Relaxed structures from a DFT study of Au on Ir's site at the coherent twin boundary on (111) in Ir (Fm-3m)

They can include metastable forms and reference structures, such as a clean host or a free molecule. Learned potentials proposed many of the starting structures, and made any amorphous part.

A guest at one site (AuIr191), relaxed in r2SCAN:
192
Lattice="8.1569 -4.7094 0 0 9.4187 0 0 0 35.5277" pbc="T T T"
Ir 5.438 -3.14 2.209
Ir 1.359 -0.785 2.208
Ir 4.079 -0.785 2.208
Ir 6.8 -0.787 2.216
Ir -0.001 1.569 2.208
Ir 2.719 1.57 2.212
Ir 5.439 1.569 2.208
Ir 1.36 3.925 2.208
Ir 4.078 3.925 2.208
Ir 6.795 3.923 2.216
Ir 0 6.279 2.209
Ir 2.719 6.282 2.216
Ir 6.799 -3.922 4.433
Ir 5.436 -1.57 4.433
Ir 8.154 -1.568 4.431
Ir 1.358 0.784 4.432
Ir 4.08 0.784 4.432
Ir 6.796 0.787 4.433
Ir 2.719 3.141 4.432
Ir 5.441 3.141 4.431
Ir 1.358 5.492 4.433
Ir 4.08 5.492 4.433
Ir 0.002 7.849 4.433
Ir 2.719 7.845 4.431
Ir 6.796 -2.354 6.642
Ir 2.719 -0.025 6.609
Ir 8.155 0.001 6.642
Ir 1.338 2.367 6.609
Ir 4.1 2.367 6.609
Ir 6.799 2.356 6.642
Ir 5.44 4.71 6.642
Ir 1.36 7.062 6.642
Ir 4.078 7.062 6.642
Ir 0.009 0.005 6.65
Ir 5.429 0.005 6.65
Ir 2.719 4.7 6.65
Ir 5.438 -3.14 8.878
Ir 8.116 -3.144 8.878
Ir 4.103 -0.818 8.878
Ir 6.798 -0.786 8.878
Au 2.719 1.57 8.878
Ir 5.479 1.565 8.878
Ir 6.796 3.924 8.878
Ir 1.343 3.963 8.878
Ir 4.095 3.963 8.878
Ir 0 6.279 8.878
Ir 2.719 6.28 8.878
Ir 1.335 8.6 8.878
Ir 6.796 -2.354 11.115
Ir 0.009 0.005 11.107
Ir 2.719 -0.025 11.148
Ir 5.429 0.005 11.107
Ir 8.155 0.001 11.115
Ir 1.338 2.367 11.148
Ir 4.1 2.367 11.148
Ir 6.799 2.356 11.115
Ir 2.719 4.7 11.107
Ir 5.44 4.71 11.115
Ir 1.36 7.062 11.115
Ir 4.078 7.062 11.115
Ir 6.799 -3.922 13.324
Ir 5.436 -1.57 13.324
Ir 8.154 -1.568 13.326
Ir 1.358 0.784 13.325
Ir 4.08 0.784 13.325
Ir 6.796 0.787 13.324
Ir 2.719 3.141 13.325
Ir 5.441 3.141 13.326
Ir 1.358 5.492 13.324
Ir 4.08 5.492 13.324
Ir 0.002 7.849 13.324
Ir 2.719 7.845 13.326
Ir 5.438 -3.14 15.548
Ir 1.359 -0.785 15.549
Ir 4.079 -0.785 15.549
Ir 6.8 -0.787 15.541
Ir -0.001 1.569 15.549
Ir 2.719 1.57 15.544
Ir 5.439 1.569 15.549
Ir 1.36 3.925 15.549
Ir 4.078 3.925 15.549
Ir 6.795 3.923 15.541
Ir 0 6.279 15.548
Ir 2.719 6.282 15.541
Ir 6.797 -2.354 17.766
Ir 0.001 0 17.767
Ir 2.719 0 17.765
Ir 5.437 0 17.767
Ir 8.156 0 17.766
Ir 1.36 2.355 17.765
Ir 4.078 2.355 17.765
Ir 6.798 2.355 17.766
Ir 2.719 4.708 17.767
Ir 5.439 4.71 17.766
Ir 1.36 7.063 17.766
Ir 4.078 7.063 17.766
Ir 6.797 -3.924 19.984
Ir 2.719 -1.57 19.984
Ir 5.438 -1.57 19.984
Ir 1.36 0.785 19.986
Ir 4.078 0.785 19.986
Ir 6.798 0.785 19.984
Ir 0 3.14 19.984
Ir 2.719 3.139 19.986
Ir 5.438 3.14 19.984
Ir 1.359 5.494 19.984
Ir 4.079 5.494 19.984
Ir 0 7.849 19.984
Ir 5.438 -3.14 22.208
Ir 1.359 -0.785 22.207
Ir 4.079 -0.785 22.207
Ir 6.797 -0.785 22.206
Ir 0 1.57 22.207
Ir 2.719 1.57 22.205
Ir 5.438 1.57 22.207
Ir 1.359 3.925 22.207
Ir 4.079 3.925 22.207
Ir 6.798 3.925 22.206
Ir 0 6.279 22.208
Ir 2.719 6.279 22.206
Ir 4.078 -2.355 24.414
Ir 6.797 -2.354 24.414
Ir -0.001 0 24.415
Ir 2.719 0.001 24.413
Ir 5.438 0 24.415
Ir 1.36 2.354 24.413
Ir 4.078 2.354 24.413
Ir 6.797 2.355 24.414
Ir 0 4.709 24.414
Ir 2.719 4.71 24.415
Ir 5.438 4.709 24.414
Ir 1.36 7.064 24.414
Ir 6.798 -3.924 26.642
Ir 2.719 -1.57 26.642
Ir 5.437 -1.57 26.642
Ir 1.36 0.785 26.642
Ir 4.078 0.785 26.642
Ir 6.797 0.785 26.642
Ir 0 3.14 26.642
Ir 2.719 3.139 26.642
Ir 5.438 3.14 26.642
Ir 1.359 5.494 26.642
Ir 4.079 5.494 26.642
Ir 0 7.849 26.642
Ir 4.078 -2.355 28.87
Ir 6.797 -2.354 28.87
Ir -0.001 0 28.87
Ir 2.719 0.001 28.871
Ir 5.438 0 28.87
Ir 1.36 2.354 28.871
Ir 4.078 2.354 28.871
Ir 6.797 2.355 28.87
Ir 0 4.709 28.87
Ir 2.719 4.71 28.87
Ir 5.438 4.709 28.87
Ir 1.36 7.064 28.87
Ir 5.438 -3.14 31.077
Ir 1.359 -0.785 31.077
Ir 4.079 -0.785 31.077
Ir 6.797 -0.785 31.079
Ir 0 1.57 31.077
Ir 2.719 1.57 31.08
Ir 5.438 1.57 31.077
Ir 1.359 3.925 31.077
Ir 4.079 3.925 31.077
Ir 6.798 3.925 31.079
Ir 0 6.279 31.077
Ir 2.719 6.279 31.079
Ir 6.797 -3.924 33.3
Ir 2.719 -1.57 33.3
Ir 5.438 -1.57 33.3
Ir 1.36 0.785 33.299
Ir 4.078 0.785 33.299
Ir 6.798 0.785 33.3
Ir 0 3.14 33.3
Ir 2.719 3.139 33.299
Ir 5.438 3.14 33.3
Ir 1.359 5.494 33.3
Ir 4.079 5.494 33.3
Ir 0 7.849 33.3
Ir 6.797 -2.354 35.519
Ir 0.001 0 35.518
Ir 2.719 0 35.52
Ir 5.437 0 35.518
Ir 8.156 0 35.519
Ir 1.36 2.355 35.52
Ir 4.078 2.355 35.52
Ir 6.798 2.355 35.519
Ir 2.719 4.708 35.518
Ir 5.439 4.71 35.519
Ir 1.36 7.063 35.519
Ir 4.078 7.063 35.519

A guest at one site (AuIr191), relaxed in r2SCAN:
192
Lattice="8.1569 -4.7094 0 0 9.4187 0 0 0 35.5277" pbc="T T T"
Ir 4.081 -2.356 -0.003
Ir 4.076 2.353 -0.003
Ir 0 4.713 -0.003
Ir 5.438 -3.14 2.21
Ir 1.361 -0.786 2.206
Ir 4.078 -0.783 2.211
Ir 6.796 -0.786 2.211
Ir 0 1.571 2.206
Ir 2.719 1.57 2.21
Ir 5.44 1.569 2.211
Ir 1.361 3.923 2.211
Ir 4.079 3.926 2.211
Ir 6.796 3.924 2.206
Ir 0 6.279 2.21
Ir 2.717 6.279 2.211
Ir 6.772 -3.91 4.394
Ir 2.711 -1.565 4.443
Ir 5.435 -1.569 4.434
Ir 1.384 0.799 4.394
Ir 4.081 0.787 4.434
Ir 6.798 0.782 4.434
Ir 0 3.13 4.443
Ir 2.722 3.14 4.434
Ir 5.446 3.144 4.443
Ir 1.358 5.491 4.434
Ir 4.076 5.497 4.434
Ir 0 7.82 4.394
Ir 6.778 -2.322 6.649
Au 0 0 6.64
Ir 2.758 0.001 6.649
Ir 5.438 0 6.644
Ir 6.779 2.321 6.649
Ir 1.379 2.388 6.649
Ir 2.719 4.709 6.644
Ir 5.399 4.71 6.649
Ir 1.378 7.03 6.649
Ir 4.078 -2.354 6.651
Ir 4.079 2.355 6.651
Ir 0 4.709 6.651
Ir 5.445 -3.144 8.876
Ir 1.374 -0.793 8.923
Ir 4.079 -0.785 8.884
Ir 6.798 -0.785 8.884
Ir 0 1.587 8.923
Ir 2.711 1.565 8.876
Ir 5.437 1.57 8.884
Ir 1.359 3.925 8.884
Ir 4.078 3.924 8.884
Ir 6.783 3.916 8.923
Ir 0 6.288 8.876
Ir 2.719 6.279 8.884
Ir 4.081 -2.356 11.115
Ir 6.796 -2.352 11.117
Ir 0 0 11.106
Ir 2.722 0 11.117
Ir 5.438 0 11.114
Ir 1.361 2.357 11.117
Ir 4.076 2.353 11.115
Ir 6.796 2.352 11.117
Ir 0 4.712 11.115
Ir 2.719 4.709 11.114
Ir 5.435 4.71 11.117
Ir 1.361 7.061 11.117
Ir 6.797 -3.925 13.324
Ir 2.721 -1.571 13.325
Ir 5.439 -1.57 13.322
Ir 1.359 0.785 13.324
Ir 4.078 0.784 13.322
Ir 6.797 0.786 13.322
Ir 0 3.141 13.325
Ir 2.718 3.139 13.322
Ir 5.436 3.139 13.325
Ir 1.36 5.495 13.322
Ir 4.079 5.494 13.322
Ir 0 7.849 13.324
Ir 5.437 -3.139 15.545
Ir 1.359 -0.785 15.545
Ir 4.078 -0.784 15.547
Ir 6.797 -0.786 15.547
Ir 0 1.57 15.545
Ir 2.719 1.57 15.545
Ir 5.439 1.57 15.547
Ir 1.36 3.924 15.547
Ir 4.079 3.925 15.547
Ir 6.797 3.925 15.545
Ir 0 6.279 15.545
Ir 2.718 6.279 15.547
Ir 4.079 -2.355 17.764
Ir 6.798 -2.355 17.765
Ir 0 0 17.765
Ir 2.719 0 17.765
Ir 5.438 0 17.764
Ir 1.359 2.355 17.765
Ir 4.078 2.354 17.764
Ir 6.797 2.355 17.765
Ir 0 4.71 17.764
Ir 2.719 4.709 17.764
Ir 5.438 4.709 17.765
Ir 1.359 7.064 17.765
Ir 6.797 -3.924 19.983
Ir 2.719 -1.57 19.984
Ir 5.438 -1.57 19.984
Ir 1.36 0.785 19.983
Ir 4.079 0.785 19.984
Ir 6.797 0.785 19.984
Ir 0 3.139 19.984
Ir 2.719 3.14 19.984
Ir 5.438 3.14 19.984
Ir 1.36 5.494 19.984
Ir 4.078 5.494 19.984
Ir 0 7.849 19.983
Ir 5.438 -3.14 22.205
Ir 1.36 -0.785 22.206
Ir 4.079 -0.785 22.205
Ir 6.797 -0.785 22.205
Ir 0 1.57 22.206
Ir 2.719 1.57 22.205
Ir 5.438 1.57 22.205
Ir 1.359 3.925 22.205
Ir 4.078 3.924 22.205
Ir 6.797 3.924 22.206
Ir 0 6.279 22.205
Ir 2.719 6.279 22.205
Ir 4.078 -2.355 24.413
Ir 6.797 -2.355 24.413
Ir 0 0 24.413
Ir 2.719 0 24.413
Ir 5.438 0 24.413
Ir 1.359 2.355 24.413
Ir 4.079 2.355 24.413
Ir 6.797 2.355 24.413
Ir 0 4.709 24.413
Ir 2.719 4.709 24.413
Ir 5.438 4.709 24.413
Ir 1.36 7.064 24.413
Ir 6.797 -3.924 26.642
Ir 2.719 -1.57 26.64
Ir 5.438 -1.57 26.641
Ir 1.359 0.785 26.642
Ir 4.078 0.785 26.641
Ir 6.797 0.785 26.641
Ir 0 3.14 26.64
Ir 2.719 3.14 26.641
Ir 5.438 3.139 26.64
Ir 1.36 5.494 26.641
Ir 4.078 5.494 26.641
Ir 0 7.849 26.642
Ir 4.078 -2.354 28.87
Ir 6.797 -2.354 28.869
Ir 0 0 28.872
Ir 2.719 0 28.869
Ir 5.438 0 28.869
Ir 1.36 2.355 28.869
Ir 4.079 2.355 28.87
Ir 6.797 2.354 28.869
Ir 0 4.709 28.87
Ir 2.719 4.709 28.869
Ir 5.438 4.709 28.869
Ir 1.36 7.064 28.869
Ir 5.438 -3.139 31.077
Ir 1.359 -0.785 31.075
Ir 4.079 -0.785 31.077
Ir 6.797 -0.785 31.077
Ir 0 1.569 31.075
Ir 2.719 1.57 31.077
Ir 5.438 1.57 31.077
Ir 1.36 3.924 31.077
Ir 4.078 3.925 31.077
Ir 6.798 3.925 31.075
Ir 0 6.279 31.077
Ir 2.719 6.279 31.077
Ir 6.797 -3.924 33.299
Ir 2.717 -1.569 33.297
Ir 5.437 -1.57 33.299
Ir 1.359 0.785 33.299
Ir 4.079 0.785 33.299
Ir 6.798 0.784 33.299
Ir 0 3.138 33.297
Ir 2.72 3.14 33.299
Ir 5.44 3.141 33.297
Ir 1.359 5.493 33.299
Ir 4.078 5.495 33.299
Ir 0 7.849 33.299
Ir 6.797 -2.353 35.515
Ir 0 0 35.518
Ir 2.72 -0.001 35.515
Ir 5.438 0 35.518
Ir 1.36 2.356 35.515
Ir 6.796 2.354 35.515
Ir 2.719 4.709 35.518
Ir 5.437 4.709 35.515
Ir 1.361 7.063 35.515

A guest at one site (AuIr191), relaxed in r2SCAN:
192
Lattice="8.1569 -4.7094 0 0 9.4187 0 0 0 35.5277" pbc="T T T"
Ir 5.437 -3.137 2.212
Ir 8.135 -3.127 2.174
Ir 4.071 -0.781 2.219
Ir 6.795 -0.785 2.212
Ir 2.741 1.582 2.174
Ir 5.439 1.572 2.212
Ir 1.359 3.916 2.219
Ir 4.081 3.924 2.212
Ir 6.805 3.929 2.219
Ir 0.001 6.277 2.212
Ir 2.718 6.277 2.212
Ir 1.359 8.609 2.174
Ir 5.437 -1.569 4.441
Ir 8.137 -1.535 4.44
Au 1.359 0.785 4.435
Ir 4.118 0.785 4.44
Ir 6.797 0.785 4.442
Ir 5.438 3.14 4.441
Ir 8.137 3.105 4.44
Ir 2.739 3.174 4.44
Ir 1.359 5.494 4.441
Ir 4.078 5.494 4.442
Ir 6.757 5.494 4.44
Ir 2.739 7.814 4.44
Ir 6.804 -2.359 6.646
Ir 4.072 2.351 6.646
Ir 1.359 7.072 6.646
Ir 4.081 -2.355 6.654
Ir 2.74 -0.012 6.691
Ir 5.44 -0.002 6.654
Ir 1.359 2.379 6.691
Ir 6.794 2.354 6.654
Ir 0.001 4.712 6.654
Ir 2.718 4.712 6.654
Ir 5.436 4.707 6.654
Ir 8.136 4.697 6.691
Ir 8.154 -3.138 8.891
Ir 4.075 -0.783 8.885
Ir 6.799 -0.785 8.883
Ir 2.722 1.571 8.891
Ir 5.437 1.568 8.883
Ir 8.156 1.571 8.883
Ir 1.359 3.921 8.885
Ir 4.076 3.925 8.883
Ir 6.8 3.926 8.885
Ir 2.72 6.281 8.883
Ir 5.439 6.277 8.883
Ir 1.359 8.631 8.891
Ir 4.08 -2.354 11.111
Ir 6.797 -2.354 11.113
Ir -0.001 0 11.118
Ir 2.719 0 11.118
Ir 5.438 -0.002 11.111
Ir 1.359 2.355 11.118
Ir 4.079 2.355 11.113
Ir 6.796 2.356 11.111
Ir 0.002 4.71 11.111
Ir 2.717 4.71 11.111
Ir 5.438 4.708 11.111
Ir 1.359 7.064 11.113
Ir 6.796 -3.924 13.321
Ir 2.719 -1.571 13.321
Ir 5.438 -1.57 13.32
Ir 1.359 0.785 13.322
Ir 4.08 0.785 13.321
Ir 6.797 0.785 13.322
Ir -0.001 3.14 13.321
Ir 2.72 3.14 13.321
Ir 5.438 3.14 13.32
Ir 1.359 5.494 13.32
Ir 4.078 5.494 13.322
Ir 0 7.848 13.321
Ir 5.438 -3.139 15.544
Ir 1.359 -0.785 15.543
Ir 4.078 -0.785 15.544
Ir 6.797 -0.785 15.544
Ir 0 1.57 15.543
Ir 2.719 1.57 15.543
Ir 5.438 1.57 15.544
Ir 1.359 3.924 15.544
Ir 4.079 3.924 15.544
Ir 6.797 3.924 15.544
Ir 0 6.279 15.544
Ir 2.719 6.279 15.544
Ir 4.078 -2.355 17.763
Ir 6.797 -2.354 17.762
Ir 0 0 17.763
Ir 2.719 0 17.763
Ir 5.438 0 17.763
Ir 1.359 2.355 17.763
Ir 4.079 2.355 17.762
Ir 6.797 2.355 17.763
Ir 0 4.709 17.763
Ir 2.719 4.709 17.763
Ir 5.438 4.709 17.763
Ir 1.359 7.064 17.762
Ir 6.798 -3.924 19.982
Ir 2.719 -1.57 19.982
Ir 5.438 -1.57 19.982
Ir 1.359 0.785 19.982
Ir 4.078 0.785 19.982
Ir 6.797 0.785 19.982
Ir 0 3.139 19.982
Ir 2.719 3.139 19.982
Ir 5.438 3.14 19.982
Ir 1.359 5.494 19.982
Ir 4.078 5.494 19.982
Ir 0 7.849 19.982
Ir 5.438 -3.14 22.204
Ir 1.359 -0.785 22.204
Ir 4.079 -0.785 22.204
Ir 6.797 -0.785 22.204
Ir 0 1.57 22.204
Ir 2.719 1.57 22.204
Ir 5.438 1.57 22.204
Ir 1.359 3.925 22.204
Ir 4.079 3.925 22.204
Ir 6.797 3.924 22.204
Ir 0 6.279 22.204
Ir 2.719 6.279 22.204
Ir 4.078 -2.355 24.412
Ir 6.797 -2.355 24.412
Ir 0 0 24.412
Ir 2.719 0 24.412
Ir 5.438 0 24.412
Ir 1.359 2.355 24.412
Ir 4.079 2.355 24.412
Ir 6.797 2.355 24.412
Ir 0 4.709 24.412
Ir 2.719 4.709 24.412
Ir 5.438 4.709 24.412
Ir 1.359 7.064 24.412
Ir 6.797 -3.925 26.639
Ir 2.719 -1.57 26.639
Ir 5.437 -1.57 26.641
Ir 1.359 0.785 26.642
Ir 4.079 0.785 26.639
Ir 6.797 0.785 26.639
Ir 0 3.14 26.639
Ir 2.719 3.14 26.639
Ir 5.438 3.14 26.641
Ir 1.359 5.494 26.641
Ir 4.078 5.494 26.639
Ir 0 7.849 26.639
Ir 4.079 -2.355 28.869
Ir 6.797 -2.355 28.869
Ir 0.001 0 28.867
Ir 2.718 0 28.867
Ir 5.438 0 28.869
Ir 1.359 2.354 28.867
Ir 4.079 2.355 28.869
Ir 6.797 2.355 28.869
Ir 0 4.709 28.869
Ir 2.719 4.709 28.869
Ir 5.438 4.709 28.869
Ir 1.359 7.064 28.869
Ir 5.437 -3.139 31.077
Ir 1.359 -0.785 31.076
Ir 4.077 -0.784 31.074
Ir 6.797 -0.785 31.077
Ir 0 1.57 31.076
Ir 2.719 1.57 31.076
Ir 5.439 1.57 31.077
Ir 1.359 3.923 31.074
Ir 4.079 3.925 31.077
Ir 6.799 3.925 31.074
Ir 0 6.278 31.077
Ir 2.719 6.278 31.077
Ir 6.797 -3.925 33.296
Ir 2.72 -1.57 33.296
Ir 5.441 -1.571 33.304
Ir 1.359 0.785 33.298
Ir 4.079 0.784 33.296
Ir 6.797 0.785 33.299
Ir 0 3.14 33.296
Ir 2.719 3.14 33.296
Ir 5.435 3.138 33.304
Ir 1.359 5.497 33.304
Ir 4.078 5.494 33.299
Ir -0.001 7.849 33.296
Ir 6.797 -2.354 35.518
Ir 2.72 -0.001 35.514
Ir 5.437 0.002 35.519
Ir 8.156 -0.001 35.519
Ir 1.359 2.356 35.514
Ir 4.079 2.355 35.518
Ir 6.799 2.354 35.519
Ir 2.72 4.708 35.519
Ir 5.438 4.711 35.519
Ir 8.155 4.709 35.514
Ir 1.359 7.063 35.518
Ir 4.077 7.064 35.519

A guest at one site (AuIr191), relaxed in r2SCAN:
192
Lattice="8.1569 -4.7094 0 0 9.4187 0 0 0 35.5277" pbc="T T T"
Ir 0.008 0.004 0
Ir 5.43 0.004 0
Ir 2.719 4.701 0
Ir 5.438 -3.14 2.216
Ir 8.116 -3.14 2.217
Ir 4.099 -0.82 2.217
Ir 6.798 -0.785 2.217
Au 2.719 1.57 2.219
Ir 5.478 1.57 2.217
Ir 6.797 3.924 2.217
Ir 1.339 3.96 2.217
Ir 4.099 3.96 2.217
Ir 0 6.279 2.216
Ir 2.719 6.28 2.217
Ir 1.339 8.599 2.217
Ir 2.719 -1.561 4.437
Ir 5.441 -1.57 4.446
Ir 6.799 0.782 4.446
Ir 0.008 3.135 4.437
Ir 5.43 3.135 4.437
Ir 8.154 3.14 4.446
Ir 1.361 5.497 4.446
Ir 4.077 5.497 4.446
Ir 6.796 5.492 4.446
Ir 1.337 0.772 4.483
Ir 4.101 0.772 4.483
Ir 2.719 3.166 4.483
Ir 4.08 -2.353 6.654
Ir 6.798 -2.356 6.654
Ir 2.719 -0.001 6.659
Ir 5.441 -0.002 6.656
Ir 1.358 2.355 6.659
Ir 4.08 2.355 6.659
Ir 6.797 2.353 6.654
Ir 0.002 4.71 6.654
Ir 2.719 4.712 6.656
Ir 5.436 4.71 6.654
Ir 8.154 4.708 6.656
Ir 1.358 7.065 6.654
Ir 5.438 -3.14 8.886
Ir 1.359 -0.785 8.886
Ir 4.079 -0.785 8.886
Ir 6.796 -0.784 8.877
Ir 0 1.569 8.886
Ir 2.719 1.57 8.883
Ir 5.438 1.569 8.886
Ir 1.36 3.925 8.886
Ir 4.078 3.925 8.886
Ir 6.799 3.925 8.877
Ir 0 6.279 8.886
Ir 2.719 6.278 8.877
Ir 6.796 -2.354 11.112
Ir 0 0 11.113
Ir 2.719 0 11.112
Ir 5.438 0 11.113
Ir 8.156 0.001 11.112
Ir 1.359 2.355 11.112
Ir 4.079 2.355 11.112
Ir 6.798 2.355 11.112
Ir 2.719 4.709 11.113
Ir 5.439 4.71 11.112
Ir 1.359 7.063 11.112
Ir 4.078 7.063 11.112
Ir 6.797 -3.925 13.321
Ir 2.719 -1.57 13.32
Ir 5.438 -1.57 13.321
Ir 1.359 0.785 13.32
Ir 4.079 0.785 13.32
Ir 6.798 0.785 13.321
Ir 0 3.14 13.32
Ir 2.719 3.14 13.32
Ir 5.438 3.14 13.32
Ir 1.359 5.495 13.321
Ir 4.079 5.495 13.321
Ir 0 7.849 13.321
Ir 5.438 -3.14 15.543
Ir 1.36 -0.785 15.543
Ir 4.078 -0.785 15.543
Ir 6.797 -0.785 15.541
Ir 0 1.57 15.543
Ir 2.719 1.57 15.542
Ir 5.438 1.57 15.543
Ir 1.359 3.924 15.543
Ir 4.079 3.924 15.543
Ir 6.798 3.925 15.541
Ir 0 6.279 15.543
Ir 2.719 6.279 15.541
Ir 4.078 -2.355 17.762
Ir 6.798 -2.355 17.762
Ir 0 0 17.761
Ir 2.719 0 17.762
Ir 5.438 0 17.761
Ir 1.36 2.355 17.762
Ir 4.078 2.355 17.762
Ir 6.797 2.355 17.762
Ir 0 4.709 17.762
Ir 2.719 4.709 17.761
Ir 5.438 4.709 17.762
Ir 1.36 7.064 17.762
Ir 6.797 -3.925 19.981
Ir 2.719 -1.57 19.981
Ir 5.438 -1.57 19.981
Ir 1.359 0.785 19.981
Ir 4.079 0.785 19.981
Ir 6.797 0.784 19.981
Ir 0 3.14 19.981
Ir 2.719 3.14 19.981
Ir 5.438 3.14 19.981
Ir 1.36 5.495 19.981
Ir 4.078 5.495 19.981
Ir 0 7.849 19.981
Ir 5.438 -3.14 22.203
Ir 1.36 -0.785 22.203
Ir 4.078 -0.785 22.203
Ir 6.797 -0.785 22.203
Ir 0 1.57 22.203
Ir 2.719 1.57 22.202
Ir 5.438 1.57 22.203
Ir 1.359 3.924 22.203
Ir 4.078 3.924 22.203
Ir 6.797 3.924 22.203
Ir 0 6.279 22.203
Ir 2.719 6.279 22.203
Ir 4.078 -2.355 24.41
Ir 6.797 -2.355 24.41
Ir 0 0 24.41
Ir 2.719 0 24.411
Ir 5.438 0 24.41
Ir 1.36 2.354 24.411
Ir 4.078 2.354 24.411
Ir 6.798 2.355 24.41
Ir 0 4.709 24.41
Ir 2.719 4.709 24.41
Ir 5.438 4.709 24.41
Ir 1.359 7.064 24.41
Ir 6.797 -3.924 26.639
Ir 2.719 -1.57 26.64
Ir 5.437 -1.57 26.639
Ir 1.359 0.785 26.637
Ir 4.079 0.785 26.637
Ir 6.798 0.785 26.639
Ir 0 3.14 26.64
Ir 2.719 3.14 26.637
Ir 5.438 3.14 26.64
Ir 1.359 5.494 26.639
Ir 4.079 5.494 26.639
Ir 0 7.849 26.639
Ir 6.797 -2.354 28.868
Ir 0.001 0 28.866
Ir 2.719 0 28.867
Ir 5.437 0 28.866
Ir 8.156 0 28.868
Ir 1.36 2.355 28.867
Ir 4.078 2.355 28.867
Ir 6.798 2.355 28.868
Ir 2.719 4.709 28.866
Ir 5.439 4.71 28.868
Ir 1.36 7.063 28.868
Ir 4.078 7.063 28.868
Ir 5.438 -3.14 31.075
Ir 8.156 -3.14 31.072
Ir 4.079 -0.785 31.072
Ir 6.8 -0.786 31.081
Ir 2.719 1.57 31.075
Ir 5.439 1.569 31.072
Ir 1.36 3.926 31.072
Ir 4.078 3.926 31.072
Ir 6.795 3.923 31.081
Ir 0 6.279 31.075
Ir 2.719 6.282 31.081
Ir 1.358 8.633 31.072
Ir 6.798 -3.922 33.298
Ir 2.719 -1.57 33.297
Ir 5.436 -1.57 33.298
Ir 1.358 0.784 33.294
Ir 4.08 0.784 33.294
Ir 6.797 0.787 33.298
Ir 0 3.14 33.297
Ir 2.719 3.141 33.294
Ir 5.438 3.14 33.297
Ir 1.358 5.493 33.298
Ir 4.08 5.493 33.298
Ir 0.002 7.849 33.298
Ir 6.796 -2.352 35.519
Ir 2.719 -0.025 35.482
Ir 8.154 0 35.519
Ir 1.338 2.367 35.482
Ir 4.1 2.367 35.482
Ir 6.799 2.357 35.519
Ir 5.441 4.709 35.519
Ir 1.361 7.062 35.519
Ir 4.077 7.062 35.519
